Relaxed structures from a DFT study of In on Mo's site in free-standing monolayer 2H-MoSe2

They can include metastable forms and reference structures, such as a clean host or a free molecule. Learned potentials proposed many of the starting structures, and made any amorphous part.

A slab (InMo35Se72, charge -1, net moment 2 μB), relaxed in rev-vdW-DF2:
108
Lattice="19.8217 0 0 -9.9108 17.1661 0 0 0 19" pbc="T T F"
Se 3.323 1.919 7.832
Se 6.622 1.91 7.828
Se 9.915 1.909 7.826
Se 13.215 1.908 7.828
Se 0 2.086 7.794
Se -1.666 4.846 7.804
Se 1.673 4.824 7.816
Se 4.965 4.78 7.828
Se 8.265 4.772 7.827
Se 11.566 4.77 7.829
Se 14.867 4.771 7.827
Se -3.305 7.649 7.822
Se 3.307 7.646 7.819
Se 6.611 7.633 7.826
Se 9.913 7.632 7.829
Se 13.216 7.631 7.826
Se 0.004 7.653 7.825
Se -4.939 10.48 7.822
Se -1.647 10.494 7.821
Se 1.645 10.491 7.821
Se 4.939 10.475 7.822
Se 8.259 10.491 7.828
Se 11.565 10.49 7.827
Se -6.547 13.301 7.804
Se -3.281 13.343 7.825
Se -0.003 13.345 7.821
Se 3.274 13.334 7.825
Se 6.54 13.293 7.802
Se -8.104 16.123 7.793
Se 8.071 16.104 7.789
Se -4.896 16.203 7.816
Se -1.636 16.207 7.819
Se 1.63 16.206 7.822
Se 4.872 16.183 7.801
Se 16.54 1.895 7.858
Se 9.911 13.377 7.859
Mo 3.42 0.012 9.499
Mo 9.909 -0.002 9.499
Mo 4.976 2.873 9.499
Mo 8.271 2.864 9.499
Mo 11.564 2.86 9.499
Mo 14.862 2.866 9.499
Mo -1.662 2.999 9.5
Mo 1.72 2.956 9.499
Mo 6.616 5.73 9.499
Mo 9.915 5.725 9.499
Mo 13.218 5.727 9.499
Mo -3.309 5.756 9.499
Mo -0.001 5.758 9.499
Mo 3.314 5.759 9.499
Mo -4.952 8.585 9.499
Mo -1.651 8.598 9.499
Mo 1.656 8.596 9.499
Mo 4.953 8.582 9.499
Mo 8.259 8.585 9.499
Mo 11.568 8.584 9.499
Mo -6.581 11.423 9.499
Mo -3.29 11.438 9.499
Mo -0.001 11.443 9.499
Mo 3.289 11.433 9.499
Mo 6.579 11.419 9.5
Mo 9.913 11.438 9.5
Mo -8.144 14.228 9.5
Mo 8.14 14.2 9.5
Mo -4.925 14.287 9.499
Mo -1.638 14.302 9.499
Mo 1.635 14.298 9.499
Mo 4.915 14.282 9.5
Mo 6.457 17.117 9.5
Mo -3.266 17.157 9.499
Mo 3.268 17.154 9.499
In 9.902 17.159 9.5
Se 16.539 1.895 11.141
Se 9.911 13.376 11.141
Se 3.324 1.919 11.166
Se 6.622 1.91 11.17
Se 9.915 1.909 11.172
Se 13.214 1.908 11.171
Se 0 2.087 11.205
Se -1.666 4.847 11.195
Se 1.674 4.825 11.183
Se 4.965 4.78 11.17
Se 8.265 4.772 11.171
Se 11.566 4.77 11.169
Se 14.867 4.771 11.172
Se -3.305 7.649 11.176
Se 3.307 7.646 11.179
Se 6.611 7.633 11.172
Se 9.914 7.632 11.169
Se 13.216 7.631 11.172
Se 0.004 7.653 11.173
Se -4.939 10.48 11.176
Se -1.647 10.494 11.177
Se 1.645 10.491 11.177
Se 4.939 10.475 11.177
Se 8.259 10.49 11.171
Se 11.566 10.49 11.171
Se -6.546 13.301 11.195
Se -3.281 13.343 11.173
Se -0.003 13.345 11.177
Se 3.274 13.334 11.174
Se 6.539 13.293 11.198
Se -8.103 16.123 11.206
Se 8.072 16.105 11.211
Se -4.896 16.203 11.183
Se -1.636 16.207 11.179
Se 1.63 16.206 11.177
Se 4.871 16.183 11.198

A slab (InMo35Se72, charge -2, net moment 1 μB), relaxed in rev-vdW-DF2:
108
Lattice="19.8217 0 0 -9.9108 17.1661 0 0 0 19" pbc="T T F"
Se 3.314 1.914 7.847
Se 6.618 1.905 7.833
Se 9.918 1.904 7.83
Se 13.225 1.9 7.832
Se 0.013 2.105 7.803
Se 1.672 4.846 7.808
Se 4.958 4.779 7.834
Se 8.263 4.767 7.833
Se 11.571 4.764 7.834
Se 14.878 4.762 7.832
Se -1.659 4.86 7.798
Se 6.606 7.63 7.831
Se 9.914 7.627 7.832
Se 13.22 7.625 7.83
Se -3.305 7.652 7.826
Se 0.003 7.663 7.829
Se 3.304 7.655 7.821
Se -4.942 10.484 7.823
Se -1.65 10.498 7.823
Se 1.641 10.497 7.824
Se 4.934 10.478 7.821
Se 8.251 10.482 7.833
Se 11.57 10.482 7.833
Se -6.571 13.314 7.813
Se -3.291 13.344 7.831
Se -0.005 13.346 7.823
Se 3.276 13.332 7.828
Se 6.553 13.296 7.81
Se 9.91 13.337 7.844
Se -8.124 16.136 7.79
Se 8.093 16.105 7.801
Se -4.901 16.198 7.811
Se -1.639 16.204 7.824
Se 1.631 16.201 7.826
Se 4.871 16.172 7.798
Se 16.567 1.879 7.875
Mo 4.971 2.87 9.502
Mo 8.271 2.859 9.502
Mo 11.57 2.853 9.502
Mo 14.874 2.856 9.502
Mo -1.65 3.032 9.503
Mo 1.726 2.997 9.502
Mo 6.611 5.727 9.502
Mo 9.916 5.719 9.502
Mo 13.226 5.719 9.502
Mo -3.302 5.759 9.502
Mo 0.001 5.769 9.502
Mo 3.306 5.773 9.502
Mo -4.952 8.588 9.502
Mo -1.652 8.605 9.502
Mo 1.655 8.605 9.502
Mo 4.948 8.588 9.502
Mo 8.257 8.577 9.502
Mo 11.57 8.574 9.502
Mo -6.576 11.426 9.502
Mo -3.294 11.437 9.502
Mo -0.005 11.447 9.502
Mo 3.287 11.431 9.502
Mo 6.566 11.416 9.502
Mo 9.911 11.426 9.502
Mo -8.2 14.203 9.501
Mo 8.184 14.176 9.502
Mo -4.935 14.294 9.502
Mo -1.641 14.3 9.502
Mo 1.634 14.294 9.502
Mo 4.914 14.281 9.502
Mo -3.272 17.147 9.502
Mo 3.272 17.146 9.502
Mo 6.461 17.078 9.502
In -9.903 17.163 9.499
Mo -6.484 17.16 9.501
Mo -0.002 17.16 9.502
Se 16.566 1.879 11.13
Se 3.314 1.914 11.157
Se 6.618 1.905 11.17
Se 9.918 1.905 11.174
Se 13.225 1.9 11.172
Se 0.013 2.104 11.201
Se 1.672 4.846 11.196
Se 4.958 4.779 11.17
Se 8.263 4.767 11.171
Se 11.571 4.764 11.17
Se 14.877 4.762 11.172
Se -1.659 4.86 11.206
Se 6.606 7.63 11.173
Se 9.914 7.627 11.171
Se 13.22 7.625 11.173
Se -3.305 7.653 11.178
Se 0.003 7.663 11.175
Se 3.304 7.655 11.183
Se -4.942 10.484 11.18
Se -1.65 10.498 11.181
Se 1.641 10.497 11.181
Se 4.934 10.478 11.183
Se 8.251 10.482 11.17
Se 11.57 10.482 11.17
Se -6.571 13.314 11.19
Se -3.291 13.344 11.173
Se -0.005 13.345 11.181
Se 3.276 13.332 11.176
Se 6.553 13.297 11.193
Se 9.91 13.337 11.16
Se -8.127 16.138 11.21
Se 8.095 16.106 11.2
Se -4.902 16.198 11.193
Se -1.639 16.204 11.181
Se 1.631 16.201 11.178
Se 4.872 16.172 11.206
